Relaxed structures from a DFT study of these cases:
- tricarbonyl(trimethylenemethane)ruthenium adsorbed on a full inhibitor layer of ethanol (bound by EtOH → C2H5O* + ½ H2; 4.2 per nm²) on bare Pt(111)
- the reaction [C2H5O]* + Ru(tmm)(CO)3 → [C2H5O]Ru(tmm)(CO)2* + CO (Ru(tmm)(CO)3 = tricarbonyl(trimethylenemethane)ruthenium) at a full inhibitor layer of ethanol (bound by EtOH → C2H5O* + ½ H2; 4.2 per nm²) on bare Pt(111)
- the reaction Ru(tmm)(CO)3 → Ru(tmm)(CO)2* + CO* (Ru(tmm)(CO)3 = tricarbonyl(trimethylenemethane)ruthenium) at a full inhibitor layer of ethanol (bound by EtOH → C2H5O* + ½ H2; 4.2 per nm²) on bare Pt(111)
- the reaction Ru(tmm)(CO)3 → C7H5O3Ru* + H* (by C-H scission; Ru(tmm)(CO)3 = tricarbonyl(trimethylenemethane)ruthenium) at a full inhibitor layer of ethanol (bound by EtOH → C2H5O* + ½ H2; 4.2 per nm²) on bare Pt(111)
- tricarbonyl(trimethylenemethane)ruthenium adsorbed on a full inhibitor layer of ethanol (bound by EtOH → C2H5O* + ½ H2; 4.2 per nm²), less one molecule per cell, on bare Pt(111)
- the reaction Ru(tmm)(CO)3 → Ru(tmm)(CO)2* + CO* (Ru(tmm)(CO)3 = tricarbonyl(trimethylenemethane)ruthenium) at a full inhibitor layer of ethanol (bound by EtOH → C2H5O* + ½ H2; 4.2 per nm²), less one molecule per cell, on bare Pt(111)
- the reaction Ru(tmm)(CO)3 → C7H5O3Ru* + H* (by C-H scission; Ru(tmm)(CO)3 = tricarbonyl(trimethylenemethane)ruthenium) at a full inhibitor layer of ethanol (bound by EtOH → C2H5O* + ½ H2; 4.2 per nm²), less one molecule per cell, on bare Pt(111)
- the reaction [C2H5O]* + Ru(tmm)(CO)3 → [C2H5O]Ru(tmm)(CO)2* + CO (Ru(tmm)(CO)3 = tricarbonyl(trimethylenemethane)ruthenium) at a full inhibitor layer of ethanol (bound by EtOH → C2H5O* + ½ H2; 4.2 per nm²), less one molecule per cell, on bare Pt(111)

They can include metastable forms and reference structures, such as a clean host or a free molecule. Learned potentials proposed many of the starting structures, and made any amorphous part.

A slab (C21H41O10Pt100Ru), relaxed in r2SCAN+rVV10 with the first 50 atoms held:
173
Lattice="13.878 0 0 -6.939 12.0187 0 0 0 30" pbc="T T F"
Pt 0 1.602 6
Pt 2.776 1.602 6
Pt 5.551 1.602 6
Pt 8.327 1.602 6
Pt 11.102 1.602 6
Pt -1.388 4.006 6
Pt 1.388 4.006 6
Pt 4.163 4.006 6
Pt 6.939 4.006 6
Pt 9.715 4.006 6
Pt -2.776 6.41 6
Pt 0 6.41 6
Pt 2.776 6.41 6
Pt 5.551 6.41 6
Pt 8.327 6.41 6
Pt -4.163 8.814 6
Pt -1.388 8.814 6
Pt 1.388 8.814 6
Pt 4.163 8.814 6
Pt 6.939 8.814 6
Pt -5.551 11.217 6
Pt -2.776 11.217 6
Pt 0 11.217 6
Pt 2.776 11.217 6
Pt 5.551 11.217 6
Pt 1.388 0.801 8.266
Pt 4.163 0.801 8.266
Pt 6.939 0.801 8.266
Pt 9.715 0.801 8.266
Pt 12.49 0.801 8.266
Pt 0 3.205 8.266
Pt 2.776 3.205 8.266
Pt 5.551 3.205 8.266
Pt 8.327 3.205 8.266
Pt 11.102 3.205 8.266
Pt -1.388 5.609 8.266
Pt 1.388 5.609 8.266
Pt 4.163 5.609 8.266
Pt 6.939 5.609 8.266
Pt 9.715 5.609 8.266
Pt -2.776 8.012 8.266
Pt 0 8.012 8.266
Pt 2.776 8.012 8.266
Pt 5.551 8.012 8.266
Pt 8.327 8.012 8.266
Pt -4.163 10.416 8.266
Pt -1.388 10.416 8.266
Pt 1.388 10.416 8.266
Pt 4.163 10.416 8.266
Pt 6.939 10.416 8.266
Pt 2.782 0.004 10.476
Pt 5.567 0.049 10.512
Pt 13.87 0 10.512
Pt -1.358 2.376 10.536
Pt 1.374 2.396 10.527
Pt 4.163 2.426 10.533
Pt 9.718 2.408 10.508
Pt 0.006 4.814 10.483
Pt 11.099 4.785 10.513
Pt -1.374 7.244 10.511
Pt 1.439 7.211 10.53
Pt 9.72 7.2 10.467
Pt -2.747 9.62 10.507
Pt 0.005 9.612 10.51
Pt 5.566 9.566 10.548
Pt 8.311 9.591 10.504
Pt 1.409 12.012 10.512
Pt 4.147 11.985 10.513
Pt 6.902 2.438 10.564
Pt 2.779 4.837 10.55
Pt 5.557 4.824 10.574
Pt 8.331 4.77 10.554
Pt 6.913 7.194 10.563
Pt 2.817 9.607 10.55
Pt 4.185 7.161 10.653
Pt 8.296 1.629 12.732
Pt 11.118 1.581 12.739
Pt -0.053 6.409 12.731
Pt 8.421 6.424 12.706
Pt -4.107 8.806 12.734
Pt 1.371 8.854 12.746
Pt -5.514 11.208 12.732
Pt -2.78 11.218 12.737
Pt -0.012 11.238 12.742
Pt 5.559 11.191 12.741
Pt 2.748 1.594 12.769
Pt -1.367 3.99 12.758
Pt 1.363 3.977 12.778
Pt 4.079 3.981 12.797
Pt -2.746 6.401 12.75
Pt 6.906 4.004 12.946
Pt 4.149 8.791 12.858
Pt -0.011 1.54 13.036
Pt 5.514 1.565 13.012
Pt 9.755 3.972 12.985
Pt -1.379 8.832 13.006
Pt 7.045 8.824 12.972
Pt 2.773 11.237 12.997
Pt 5.528 6.328 13.104
Pt 2.608 6.417 13.151
H 4.761 7.64 13.98
C 6.524 5.307 14.591
H 7.527 5.698 14.82
H 11.036 3.196 15.048
C 10.066 3.706 15.038
H 1.265 7.668 14.967
C 7.15 8.886 15.039
H 5.295 9.434 15.038
C 2.579 11.587 15.044
C 0.108 1.196 15.096
C 5.441 1.593 15.098
C 1.974 6.85 15.131
C -1.5 9.135 15.075
H -2.356 9.818 15.115
H 1.558 11.971 15.106
H 1.073 0.686 15.187
H 5.194 2.644 15.231
H -0.25 10.604 15.156
H 3.922 5.123 15.345
H 0.421 5.365 15.276
H 6.945 7.839 15.313
H -5.191 10.379 15.33
H 3.406 0.977 15.361
H 7.301 2.018 15.434
H -2.799 5.514 15.441
H -4.625 8.705 15.421
H 6.251 11.425 15.448
H 11.303 0.425 15.487
O 10.337 0.63 15.453
H 0.936 3.101 15.528
O 6.103 9.7 15.523
O 12.978 0.359 15.588
O 6.683 1.29 15.637
H 9.531 1.964 15.559
O 9.109 2.863 15.578
H 9.334 5.687 15.628
H -2.738 7.48 15.552
H 2.119 9.565 15.578
O -0.35 9.728 15.572
H -2.364 11.68 15.557
C 4.397 0.721 15.74
H -0.82 3.056 15.696
H -1.01 7.122 15.676
C 8.426 9.371 15.673
C 5.958 4.679 15.771
C 10.177 5.01 15.781
C 1.301 5.694 15.831
O 3.02 7.382 15.85
C -1.773 7.882 15.848
C 0.1 2.49 15.857
H 1.964 4.838 15.948
C 2.749 10.38 15.915
H 3.777 10.034 15.958
C 4.583 4.779 16.135
H 3.576 6.665 16.202
H 7.866 4.229 16.718
H 4.424 0.885 16.825
H 4.164 4.022 16.792
C 6.797 4.243 16.85
H 0.993 6.03 16.829
H 8.306 9.393 16.762
H 0.198 2.279 16.929
H 10.267 4.805 16.856
H -1.796 8.119 16.918
H 2.452 10.648 16.936
Ru 5.906 6.153 17.39
H 6.415 3.444 17.477
C 5.028 7.858 17.712
C 7.584 6.813 18.021
O 4.58 8.83 18.114
O 8.604 7.13 18.434
C 5.324 5.429 19.007
O 4.997 4.965 20.003

A slab (C21H41O10Pt100Ru), relaxed in r2SCAN+rVV10 with the first 50 atoms held:
173
Lattice="13.878 0 0 -6.939 12.0187 0 0 0 30" pbc="T T F"
Pt 0 1.602 6
Pt 2.776 1.602 6
Pt 5.551 1.602 6
Pt 8.327 1.602 6
Pt 11.102 1.602 6
Pt -1.388 4.006 6
Pt 1.388 4.006 6
Pt 4.163 4.006 6
Pt 6.939 4.006 6
Pt 9.715 4.006 6
Pt -2.776 6.41 6
Pt 0 6.41 6
Pt 2.776 6.41 6
Pt 5.551 6.41 6
Pt 8.327 6.41 6
Pt -4.163 8.814 6
Pt -1.388 8.814 6
Pt 1.388 8.814 6
Pt 4.163 8.814 6
Pt 6.939 8.814 6
Pt -5.551 11.217 6
Pt -2.776 11.217 6
Pt 0 11.217 6
Pt 2.776 11.217 6
Pt 5.551 11.217 6
Pt 1.388 0.801 8.266
Pt 4.163 0.801 8.266
Pt 6.939 0.801 8.266
Pt 9.715 0.801 8.266
Pt 12.49 0.801 8.266
Pt 0 3.205 8.266
Pt 2.776 3.205 8.266
Pt 5.551 3.205 8.266
Pt 8.327 3.205 8.266
Pt 11.102 3.205 8.266
Pt -1.388 5.609 8.266
Pt 1.388 5.609 8.266
Pt 4.163 5.609 8.266
Pt 6.939 5.609 8.266
Pt 9.715 5.609 8.266
Pt -2.776 8.012 8.266
Pt 0 8.012 8.266
Pt 2.776 8.012 8.266
Pt 5.551 8.012 8.266
Pt 8.327 8.012 8.266
Pt -4.163 10.416 8.266
Pt -1.388 10.416 8.266
Pt 1.388 10.416 8.266
Pt 4.163 10.416 8.266
Pt 6.939 10.416 8.266
Pt -0.001 0.001 10.512
Pt 2.787 0.007 10.476
Pt 5.569 0.054 10.513
Pt -1.36 2.371 10.549
Pt 1.376 2.396 10.526
Pt 4.165 2.429 10.534
Pt 9.726 2.412 10.513
Pt 0.008 4.812 10.48
Pt 2.781 4.84 10.549
Pt 11.103 4.788 10.512
Pt -4.157 7.203 10.466
Pt -1.375 7.249 10.507
Pt 1.438 7.216 10.524
Pt -2.744 9.624 10.509
Pt 0.007 9.618 10.508
Pt 5.569 9.566 10.549
Pt 8.314 9.592 10.504
Pt 1.414 12.015 10.51
Pt 4.153 11.991 10.51
Pt 6.902 2.446 10.56
Pt 5.557 4.829 10.573
Pt 8.334 4.772 10.552
Pt 6.916 7.198 10.563
Pt 2.825 9.611 10.554
Pt 4.185 7.169 10.654
Pt 8.292 1.642 12.722
Pt -2.741 6.411 12.749
Pt -0.057 6.409 12.72
Pt 8.426 6.428 12.704
Pt -4.096 8.813 12.739
Pt 1.374 8.865 12.74
Pt -5.501 11.211 12.732
Pt -2.77 11.226 12.74
Pt 5.577 11.191 12.73
Pt -0.008 11.251 12.741
Pt 2.759 1.597 12.77
Pt 11.127 1.587 12.762
Pt -1.36 3.994 12.76
Pt 1.366 3.976 12.778
Pt 4.081 3.983 12.801
Pt 4.148 8.801 12.89
Pt 0.006 1.541 13.046
Pt 5.519 1.576 13.018
Pt 6.911 4.015 12.95
Pt 9.759 3.99 12.987
Pt -1.371 8.835 13.006
Pt 7.061 8.825 12.97
Pt 2.781 11.235 12.978
Pt 5.52 6.332 13.084
Pt 2.604 6.41 13.119
H 4.839 7.677 13.981
C 6.507 5.322 14.577
H 7.509 5.721 14.804
H 1.158 7.642 14.847
H 5.34 9.566 14.921
C 10.112 3.824 15.044
C 7.152 8.905 15.034
H -0.109 10.575 15.05
C 2.694 11.748 14.985
H 8.634 0.164 15.068
C 0.19 1.213 15.101
C 5.476 1.628 15.105
H 11.111 3.373 15.051
C 1.922 6.882 15.07
C -1.422 9.162 15.074
H -2.253 9.874 15.125
H 1.15 0.69 15.168
O 10.527 0.8 15.224
H 5.189 2.671 15.237
H 0.441 5.365 15.342
H -2.896 5.723 15.326
H 6.92 7.863 15.321
H 3.243 8.237 15.292
H -5.153 10.358 15.318
H 11.47 0.534 15.409
H 3.473 0.928 15.401
H 7.327 2.122 15.406
H 1.057 3.11 15.495
H 3.936 5.431 15.503
H -4.637 8.672 15.464
O -0.237 9.731 15.526
O 6.112 9.747 15.5
H 6.318 11.452 15.482
O 13.068 0.389 15.64
O 6.737 1.377 15.624
H 9.651 2.069 15.575
O 9.211 2.952 15.631
H 9.248 5.745 15.641
H -2.235 11.687 15.586
H -0.695 3.087 15.721
C 10.157 5.151 15.746
H -1.031 7.12 15.668
H -2.73 7.614 15.703
C 8.429 9.368 15.682
C 4.48 0.718 15.766
C 5.934 4.709 15.767
O 2.958 7.45 15.787
H 2.127 9.865 15.836
C 0.223 2.511 15.855
C 1.323 5.749 15.855
C -1.712 7.941 15.892
H 2.022 4.93 16.002
H 3.864 10.234 16.005
C 2.861 10.652 15.998
C 4.592 4.909 16.181
H 7.857 4.169 16.64
H 4.516 0.889 16.849
C 6.798 4.249 16.817
H 10.342 4.988 16.815
H 1.029 6.131 16.84
H 8.288 9.423 16.768
H 0.355 2.305 16.924
H 4.139 4.195 16.862
H -1.614 8.196 16.954
H 2.683 11.069 16.996
Ru 6.014 6.21 17.358
H 6.4 3.49 17.483
C 5.011 7.849 17.644
C 7.687 6.874 18.016
O 4.431 8.764 18.006
O 8.701 7.185 18.45
C 5.452 5.511 18.979
O 5.119 5.062 19.98

A slab (C21H41O10Pt100Ru), relaxed in r2SCAN+rVV10 with the first 50 atoms held:
173
Lattice="13.878 0 0 -6.939 12.0187 0 0 0 30" pbc="T T F"
Pt 0 1.602 6
Pt 2.776 1.602 6
Pt 5.551 1.602 6
Pt 8.327 1.602 6
Pt 11.102 1.602 6
Pt -1.388 4.006 6
Pt 1.388 4.006 6
Pt 4.163 4.006 6
Pt 6.939 4.006 6
Pt 9.715 4.006 6
Pt -2.776 6.41 6
Pt 0 6.41 6
Pt 2.776 6.41 6
Pt 5.551 6.41 6
Pt 8.327 6.41 6
Pt -4.163 8.814 6
Pt -1.388 8.814 6
Pt 1.388 8.814 6
Pt 4.163 8.814 6
Pt 6.939 8.814 6
Pt -5.551 11.217 6
Pt -2.776 11.217 6
Pt 0 11.217 6
Pt 2.776 11.217 6
Pt 5.551 11.217 6
Pt 1.388 0.801 8.266
Pt 4.163 0.801 8.266
Pt 6.939 0.801 8.266
Pt 9.715 0.801 8.266
Pt 12.49 0.801 8.266
Pt 0 3.205 8.266
Pt 2.776 3.205 8.266
Pt 5.551 3.205 8.266
Pt 8.327 3.205 8.266
Pt 11.102 3.205 8.266
Pt -1.388 5.609 8.266
Pt 1.388 5.609 8.266
Pt 4.163 5.609 8.266
Pt 6.939 5.609 8.266
Pt 9.715 5.609 8.266
Pt -2.776 8.012 8.266
Pt 0 8.012 8.266
Pt 2.776 8.012 8.266
Pt 5.551 8.012 8.266
Pt 8.327 8.012 8.266
Pt -4.163 10.416 8.266
Pt -1.388 10.416 8.266
Pt 1.388 10.416 8.266
Pt 4.163 10.416 8.266
Pt 6.939 10.416 8.266
Pt -0.002 0.01 10.529
Pt 5.555 0.028 10.538
Pt -1.369 2.387 10.544
Pt 1.37 2.394 10.527
Pt 4.17 2.399 10.53
Pt 6.919 2.386 10.531
Pt 9.72 2.411 10.518
Pt -0.003 4.811 10.499
Pt 2.772 4.82 10.535
Pt 5.553 4.804 10.493
Pt 8.34 4.783 10.523
Pt 11.098 4.788 10.53
Pt -4.148 7.202 10.491
Pt -1.369 7.228 10.535
Pt 1.408 7.207 10.542
Pt 4.143 7.201 10.528
Pt 6.94 7.217 10.516
Pt -2.751 9.607 10.524
Pt -0.008 9.609 10.528
Pt 2.782 9.631 10.532
Pt 5.581 9.59 10.534
Pt 8.32 9.599 10.525
Pt -4.164 12.009 10.49
Pt 1.405 12.009 10.524
Pt 4.156 11.998 10.524
Pt 2.759 1.603 12.75
Pt 8.346 6.401 12.736
Pt 8.314 1.615 12.756
Pt 11.109 1.601 12.762
Pt -1.381 4.01 12.783
Pt 1.383 3.984 12.774
Pt 4.152 4.004 12.777
Pt 6.924 4.012 12.774
Pt -2.759 6.4 12.775
Pt 0.007 6.395 12.787
Pt 5.564 6.391 12.759
Pt -4.134 8.796 12.757
Pt 1.396 8.812 12.775
Pt 4.18 8.805 12.763
Pt -5.529 11.192 12.77
Pt -2.777 11.211 12.76
Pt -0.011 11.225 12.765
Pt 5.565 11.178 12.758
Pt -0.023 1.565 13.026
Pt 9.704 4.001 12.985
Pt 2.78 6.409 13.013
Pt -1.365 8.811 13.016
Pt 6.976 8.783 13.032
Pt 2.77 11.229 12.979
Pt 5.557 1.61 13.052
C 2.685 11.471 15.043
C 0.004 1.331 15.091
H 3.275 1.388 15.08
C 5.37 1.779 15.113
C 9.617 3.905 15.064
C 2.849 6.508 15.084
H 7.174 7.371 15.14
C 7.124 8.467 15.106
C -1.401 8.976 15.107
H 6.616 11.408 15.109
H 1.668 11.831 15.22
H 1.071 1.191 15.292
H 5.263 2.859 15.272
H 10.681 3.921 15.323
H 2.265 7.399 15.318
H -4.625 8.686 15.293
H -2.362 9.484 15.254
H -0.474 10.67 15.262
H 9.682 1.969 15.404
H 7.814 5.016 15.413
H 9.288 6.009 15.368
H -2.691 11.969 15.433
H 11.427 0.226 15.454
O 13.172 0.184 15.519
O 10.476 0.49 15.455
O 9.031 2.707 15.482
H -0.071 3.428 15.543
H 2.852 4.38 15.498
H 1.251 5.132 15.46
H 4.678 5.963 15.458
O 4.16 6.78 15.531
H -2.159 6.997 15.467
H 2.204 9.448 15.496
H 3.95 9.809 15.524
C 4.165 1.027 15.611
H 7.283 1.919 15.579
H 12.245 2.605 15.636
H -0.397 7.136 15.587
H 5.268 8.285 15.572
O -0.345 9.753 15.56
H -5.512 10.181 15.608
C 8.872 5.052 15.69
O 5.985 8.933 15.727
C 8.34 9.096 15.736
O 6.534 1.329 15.81
C -0.566 2.505 15.839
C 2.289 5.281 15.762
C -1.343 7.642 15.798
C 2.959 10.183 15.768
H 4.016 1.196 16.68
H 8.949 4.98 16.782
H 2.333 5.418 16.849
H 8.333 8.875 16.81
H 2.907 10.358 16.848
H -0.431 2.35 16.916
H -1.421 7.805 16.88
C 5.937 5.286 17.381
H 9.25 0.507 17.55
H 8.745 2.903 17.849
Ru 6.511 1.145 18.149
C -1.403 11.549 18.137
O -1.998 10.566 18.227
O 6.292 5.78 18.328
C 8.587 0.288 18.379
C 5.073 2.292 18.51
C 8.109 2.645 18.687
O 4.231 3.011 18.84
H 1.666 11.293 18.76
C 8.236 1.347 19.263
H 7.77 3.461 19.313
C 7.18 1.014 20.187
H 7.152 0.012 20.599
H 6.795 1.792 20.835

A slab (C20H41O9Pt100Ru), relaxed in r2SCAN+rVV10 with the first 50 atoms held:
171
Lattice="13.878 0 0 -6.939 12.0187 0 0 0 30" pbc="T T F"
Pt 0 1.602 6
Pt 2.776 1.602 6
Pt 5.551 1.602 6
Pt 8.327 1.602 6
Pt 11.102 1.602 6
Pt -1.388 4.006 6
Pt 1.388 4.006 6
Pt 4.163 4.006 6
Pt 6.939 4.006 6
Pt 9.715 4.006 6
Pt -2.776 6.41 6
Pt 0 6.41 6
Pt 2.776 6.41 6
Pt 5.551 6.41 6
Pt 8.327 6.41 6
Pt -4.163 8.814 6
Pt -1.388 8.814 6
Pt 1.388 8.814 6
Pt 4.163 8.814 6
Pt 6.939 8.814 6
Pt -5.551 11.217 6
Pt -2.776 11.217 6
Pt 0 11.217 6
Pt 2.776 11.217 6
Pt 5.551 11.217 6
Pt 1.388 0.801 8.266
Pt 4.163 0.801 8.266
Pt 6.939 0.801 8.266
Pt 9.715 0.801 8.266
Pt 12.49 0.801 8.266
Pt 0 3.205 8.266
Pt 2.776 3.205 8.266
Pt 5.551 3.205 8.266
Pt 8.327 3.205 8.266
Pt 11.102 3.205 8.266
Pt -1.388 5.609 8.266
Pt 1.388 5.609 8.266
Pt 4.163 5.609 8.266
Pt 6.939 5.609 8.266
Pt 9.715 5.609 8.266
Pt -2.776 8.012 8.266
Pt 0 8.012 8.266
Pt 2.776 8.012 8.266
Pt 5.551 8.012 8.266
Pt 8.327 8.012 8.266
Pt -4.163 10.416 8.266
Pt -1.388 10.416 8.266
Pt 1.388 10.416 8.266
Pt 4.163 10.416 8.266
Pt 6.939 10.416 8.266
Pt -0.003 0.011 10.529
Pt 5.557 0.026 10.537
Pt -1.369 2.388 10.543
Pt 1.37 2.394 10.527
Pt 4.171 2.398 10.529
Pt 6.92 2.384 10.53
Pt 9.72 2.411 10.517
Pt -0.004 4.812 10.5
Pt 2.772 4.82 10.535
Pt 5.552 4.804 10.49
Pt 8.339 4.783 10.522
Pt 11.096 4.788 10.532
Pt -4.146 7.203 10.491
Pt -1.368 7.227 10.537
Pt 1.409 7.205 10.547
Pt 4.142 7.203 10.527
Pt 6.941 7.219 10.514
Pt -2.749 9.607 10.523
Pt -0.006 9.607 10.529
Pt 2.781 9.63 10.533
Pt 5.579 9.591 10.534
Pt 8.32 9.601 10.524
Pt -4.163 12.01 10.489
Pt 1.405 12.007 10.525
Pt 4.155 11.997 10.524
Pt 2.758 1.603 12.748
Pt 8.346 6.404 12.734
Pt 8.315 1.612 12.756
Pt 11.108 1.6 12.762
Pt -1.385 4.012 12.784
Pt 1.384 3.986 12.773
Pt 4.153 4.002 12.776
Pt 6.921 4.011 12.769
Pt -2.76 6.4 12.778
Pt 0.008 6.397 12.792
Pt 5.566 6.394 12.751
Pt -4.134 8.797 12.756
Pt 1.397 8.808 12.782
Pt 4.18 8.805 12.766
Pt -5.531 11.195 12.769
Pt -2.778 11.21 12.758
Pt -0.009 11.22 12.766
Pt 5.563 11.179 12.759
Pt -0.025 1.569 13.022
Pt 5.556 1.604 13.045
Pt 9.696 4.001 12.987
Pt 2.785 6.408 13.022
Pt -1.365 8.814 13.021
Pt 6.975 8.787 13.029
Pt 2.771 11.226 12.984
C -0.001 1.346 15.089
H 3.273 1.398 15.067
C 5.374 1.762 15.106
C 9.561 3.882 15.063
C 2.91 6.467 15.092
H 7.223 7.373 15.129
C 7.125 8.465 15.104
C -1.419 8.993 15.112
H 6.617 11.425 15.093
C 2.684 11.451 15.051
H -2.383 9.499 15.249
H 1.666 11.81 15.225
H 1.067 1.213 15.291
H 5.283 2.844 15.267
H 10.618 3.926 15.347
H 4.732 5.816 15.284
H -4.636 8.759 15.301
H -0.511 10.696 15.299
H 9.677 1.94 15.387
O 9.003 2.659 15.448
H 7.713 4.932 15.401
H 9.158 5.968 15.388
H 2.409 7.398 15.36
H -2.713 11.971 15.439
H 11.425 0.213 15.461
O 13.174 0.195 15.517
O 10.472 0.468 15.472
H -0.077 3.442 15.54
H 2.742 4.338 15.467
H 1.211 5.225 15.49
O 4.251 6.627 15.518
H -2.176 7.013 15.463
H 2.177 9.437 15.503
H 3.933 9.765 15.513
C 4.156 1.032 15.606
H 7.29 1.87 15.564
H 12.236 2.622 15.619
H -0.415 7.156 15.603
H 5.288 8.178 15.581
O -0.37 9.774 15.573
H -5.572 10.224 15.61
C 8.767 4.996 15.693
O 5.963 8.874 15.719
C 8.314 9.139 15.74
O 6.532 1.293 15.799
C -0.577 2.52 15.832
C 2.266 5.278 15.763
C -1.364 7.659 15.804
C 2.95 10.158 15.768
H 4.005 1.213 16.672
H 8.829 4.912 16.784
H 2.354 5.389 16.85
H 8.309 8.921 16.814
H 2.913 10.33 16.849
H -0.452 2.365 16.91
H -1.455 7.821 16.884
H 9.219 0.401 17.59
H 8.829 2.815 17.811
Ru 6.51 1.176 18.144
C -1.466 11.621 18.167
O -2.088 10.656 18.279
C 8.539 0.234 18.418
C 5.121 2.404 18.444
C 8.172 2.616 18.648
O 4.314 3.18 18.724
H 1.575 11.25 18.829
H 7.861 3.468 19.24
C 8.233 1.335 19.269
C 7.156 1.081 20.193
H 7.076 0.096 20.637
H 6.802 1.897 20.811

A slab (C19H36O9Pt100Ru), relaxed in r2SCAN+rVV10 with the first 50 atoms held:
165
Lattice="13.878 0 0 -6.939 12.0187 0 0 0 27.5" pbc="T T F"
Pt 0 1.602 6
Pt 2.776 1.602 6
Pt 5.551 1.602 6
Pt 8.327 1.602 6
Pt 11.102 1.602 6
Pt -1.388 4.006 6
Pt 1.388 4.006 6
Pt 4.163 4.006 6
Pt 6.939 4.006 6
Pt 9.715 4.006 6
Pt -2.776 6.41 6
Pt 0 6.41 6
Pt 2.776 6.41 6
Pt 5.551 6.41 6
Pt 8.327 6.41 6
Pt -4.163 8.814 6
Pt -1.388 8.814 6
Pt 1.388 8.814 6
Pt 4.163 8.814 6
Pt 6.939 8.814 6
Pt -5.551 11.217 6
Pt -2.776 11.217 6
Pt 0 11.217 6
Pt 2.776 11.217 6
Pt 5.551 11.217 6
Pt 1.388 0.801 8.266
Pt 4.163 0.801 8.266
Pt 6.939 0.801 8.266
Pt 9.715 0.801 8.266
Pt 12.49 0.801 8.266
Pt 0 3.205 8.266
Pt 2.776 3.205 8.266
Pt 5.551 3.205 8.266
Pt 8.327 3.205 8.266
Pt 11.102 3.205 8.266
Pt -1.388 5.609 8.266
Pt 1.388 5.609 8.266
Pt 4.163 5.609 8.266
Pt 6.939 5.609 8.266
Pt 9.715 5.609 8.266
Pt -2.776 8.012 8.266
Pt 0 8.012 8.266
Pt 2.776 8.012 8.266
Pt 5.551 8.012 8.266
Pt 8.327 8.012 8.266
Pt -4.163 10.416 8.266
Pt -1.388 10.416 8.266
Pt 1.388 10.416 8.266
Pt 4.163 10.416 8.266
Pt 6.939 10.416 8.266
Pt 0.005 0.028 10.533
Pt 5.553 0.02 10.54
Pt -1.354 2.396 10.528
Pt 1.394 2.412 10.525
Pt 4.174 2.399 10.528
Pt 6.923 2.386 10.536
Pt 9.712 2.416 10.526
Pt 0.007 4.82 10.491
Pt 2.791 4.838 10.531
Pt 5.573 4.8 10.483
Pt 8.346 4.786 10.535
Pt 11.095 4.784 10.512
Pt -4.165 7.214 10.487
Pt -1.38 7.231 10.516
Pt 1.409 7.216 10.528
Pt 4.163 7.21 10.515
Pt 6.952 7.233 10.523
Pt -2.758 9.617 10.529
Pt -0.03 9.612 10.533
Pt 2.781 9.625 10.541
Pt 8.3 9.625 10.52
Pt -4.161 12.017 10.498
Pt 1.397 12.009 10.531
Pt 4.157 12.009 10.514
Pt 5.551 9.596 10.571
Pt 11.122 1.634 12.74
Pt -2.776 6.4 12.731
Pt 5.603 6.381 12.737
Pt -4.171 8.818 12.743
Pt 2.779 1.621 12.772
Pt 8.314 1.631 12.789
Pt -1.363 4.033 12.762
Pt 1.429 4.038 12.77
Pt 4.176 4.023 12.761
Pt 6.952 4.005 12.788
Pt 0.005 6.412 12.764
Pt 8.352 6.397 12.771
Pt 1.332 8.84 12.76
Pt 4.206 8.829 12.819
Pt -5.531 11.233 12.782
Pt -2.79 11.217 12.781
Pt -0.027 11.214 12.798
Pt 5.582 11.251 12.773
Pt 2.75 11.263 12.902
Pt 5.535 1.609 12.997
Pt 0.026 1.653 13
Pt 9.741 4.005 13.025
Pt 2.806 6.461 12.951
Pt 6.972 8.827 13.021
Pt -1.422 8.779 13.062
C 2.988 7.005 14.931
H 6.578 6.802 15.03
H -2.911 8.151 15.031
O 3.818 8.169 15.024
H 12.525 0.34 15.081
C 5.508 1.583 15.079
C 0.052 1.655 15.072
C 9.998 4.08 15.101
C -1.867 8.491 15.093
C 7.167 8.655 15.072
H 3.54 10.505 15.124
C 2.952 11.424 15.144
H 10.401 0.362 15.154
H 10.848 4.77 15.182
H 1.978 7.334 15.185
H 8.223 8.388 15.197
H -0.877 11.752 15.219
H 0.851 0.933 15.284
H 6.523 1.949 15.285
H -1.088 6.498 15.294
H 4.746 7.892 15.269
H 11.209 2.555 15.37
H 1.278 3.382 15.407
H 4.535 3.47 15.356
H -2.432 10.313 15.426
H 3.453 2.069 15.463
H -0.457 3.712 15.483
H 8.565 5.625 15.476
H 7.469 10.714 15.549
O 5.335 0.289 15.551
O 12.696 1.176 15.554
O 10.312 2.835 15.627
H 7.898 3.988 15.605
H 4.475 5.588 15.585
O 6.363 7.589 15.569
C 4.451 2.443 15.708
C 0.316 2.98 15.734
H 5.781 10.184 15.7
C 8.777 4.607 15.808
H 2.803 5.065 15.807
C -0.998 7.472 15.78
H 0.048 7.772 15.766
O -1.776 9.689 15.777
C 3.473 5.923 15.857
H 1.705 9.23 15.949
C 6.823 9.891 15.857
C 1.693 11.378 15.861
H 8.686 1.474 16.315
C 1.322 10.123 16.427
C 8.282 0.517 16.619
H 4.572 2.424 16.799
H 0.332 2.843 16.822
H -1.317 7.384 16.826
H 8.963 4.612 16.888
H 3.496 6.299 16.887
H 6.97 9.699 16.926
H 0.369 10.032 16.932
H 7.342 0.518 17.158
Ru 2.863 11.222 17.604
C 3.97 9.696 17.991
C 11.003 0.609 18.177
O 4.557 8.749 18.245
O 11.66 1.46 18.561
C 1.927 11.138 19.22
O 1.329 11.092 20.195
